Relaxed structures from a DFT study of a free-standing 0.67 nm thick (110) film of Rh (Fm-3m); 5 atomic layers, with 9.8 F atoms/nm² adsorbed in an ordered layer on the top face

They can include metastable forms, forms that only their symmetry keeps from distorting, and reference structures, such as a clean host or a free molecule. Many lattices were held, and may come from another functional.

A film (1 F and 5 Rh atoms), relaxed in PBEsol:
6
Lattice="2.6902 0 0 0 3.8045 0 0 0 20.4" pbc="T T F"
Rh 0.007 0.005 7.599
Rh 1.351 1.907 8.76
Rh 0.005 0.005 10.199
Rh 1.349 1.907 11.546
Rh 0.004 0.008 12.781
F 0.004 3.798 14.64

A film (1 F and 5 Rh atoms), relaxed in PBEsol:
6
Lattice="2.6902 0 0 0 3.8045 0 0 0 20.4" pbc="T T F"
Rh 0.005 0.214 7.478
Rh 1.35 2.116 8.603
Rh 0.005 0.214 10.059
Rh 1.35 2.116 11.328
Rh 0.005 0.214 12.627
F 1.35 0.214 14.155

A film (1 F and 5 Rh atoms), relaxed in r2SCAN:
6
Lattice="2.6902 0 0 0 3.8045 0 0 0 20.4" pbc="T T F"
Rh 0.005 0.214 7.442
Rh 1.35 2.116 8.576
Rh 0.005 0.214 10.055
Rh 1.35 2.116 11.337
Rh 0.005 0.214 12.655
F 1.35 0.214 14.186

A film (1 F and 5 Rh atoms, net moment 1.1 μB), relaxed in r2SCAN:
6
Lattice="2.6902 0 0 0 3.8045 0 0 0 20.4" pbc="T T F"
Rh 0.005 0.214 7.422
Rh 1.35 2.116 8.582
Rh 0.005 0.214 10.057
Rh 1.35 2.116 11.34
Rh 0.005 0.214 12.654
F 1.35 0.214 14.194

A film (1 F and 5 Rh atoms), relaxed in PBEsol:
6
Lattice="2.6902 0 0 0 3.8045 0 0 0 20.4" pbc="T T F"
Rh 0.043 0.155 7.423
Rh 1.388 2.055 8.576
Rh 0.043 0.16 9.99
Rh 1.388 2.095 11.336
Rh 0.043 0.121 12.557
F 0.043 1.141 14.132

A film (1 F and 5 Rh atoms), relaxed in r2SCAN:
6
Lattice="2.6902 0 0 0 3.8045 0 0 0 20.4" pbc="T T F"
Rh 0.043 0.123 7.406
Rh 1.388 2.021 8.569
Rh 0.043 0.123 10.001
Rh 1.388 2.066 11.362
Rh 0.043 0.098 12.6
F 0.043 1.296 14.078

A film (1 F and 5 Rh atoms, net moment 1.7 μB), relaxed in r2SCAN:
6
Lattice="2.6902 0 0 0 3.8045 0 0 0 20.4" pbc="T T F"
Rh 0.043 0.12 7.399
Rh 1.388 2.016 8.57
Rh 0.043 0.113 10.009
Rh 1.388 2.067 11.36
Rh 0.043 0.103 12.6
F 0.043 1.308 14.076
